Relaxed point defects in Ca2ZnRh2 (Immm)

Each is one defect in a periodic cell, named by the atoms that it adds and removes. Nearby atoms may have rearranged, and its site needn't be the most stable one. Unless it was free, the lattice is the bulk crystal's, which may come from another functional.

One Ca vacancy (Ca23Rh24Zn12), relaxed in r2SCAN:
59
Lattice="0 -5.6622 -8.6594 0 0 17.3187 -12.2635 0 0" pbc="T T T"
Rh -10.204 -4.339 -4.302
Rh -6.132 -4.323 -4.321
Rh -2.059 -4.339 -4.302
Zn 0 -2.855 -4.308
Zn -8.183 -2.84 -4.314
Zn -4.081 -2.84 -4.314
Ca -10.224 -2.834 -1.769
Ca -2.039 -2.834 -1.769
Ca -6.132 -2.839 -1.741
Rh 0 -1.47 -0.116
Rh -8.189 -4.155 0.023
Rh -4.075 -4.155 0.023
Rh 0 -4.163 -0.019
Rh -8.18 -1.5 0.019
Rh -4.083 -1.5 0.019
Zn -6.132 0 0.013
Ca -6.132 -2.849 1.778
Ca -10.326 -2.685 1.775
Ca -1.938 -2.685 1.775
Ca -8.158 0 2.589
Ca -4.106 0 2.589
Rh -10.23 -4.321 4.301
Rh -6.132 -4.332 4.338
Rh -2.034 -4.321 4.301
Zn -8.183 -2.822 4.346
Zn -4.081 -2.822 4.346
Rh -6.132 -1.339 4.339
Zn 0 -2.807 4.351
Rh -10.204 -1.323 4.357
Rh -2.059 -1.323 4.357
Ca 0 0 6.013
Ca -8.192 0 6.102
Ca -4.072 0 6.102
Ca -10.224 -2.828 6.891
Ca -6.132 -2.824 6.919
Ca -2.039 -2.828 6.891
Rh 0 -4.192 8.543
Rh 0 -1.499 8.64
Rh -8.18 -4.162 8.678
Rh -4.083 -4.162 8.678
Rh -8.189 -1.507 8.683
Rh -4.075 -1.507 8.683
Zn -10.227 0 8.66
Zn -6.132 0 8.669
Zn -2.036 0 8.66
Ca -10.326 -2.977 10.434
Ca -1.938 -2.977 10.434
Ca -6.132 -2.813 10.438
Ca -8.226 0 11.219
Ca -4.037 0 11.219
Ca 0 0 11.199
Rh -10.23 -1.341 12.961
Rh -6.132 -1.33 12.997
Rh -2.034 -1.341 12.961
Ca -8.179 0 14.742
Ca -4.084 0 14.742
Ca 0 0 14.698
Zn -10.218 0 17.294
Zn -2.045 0 17.294
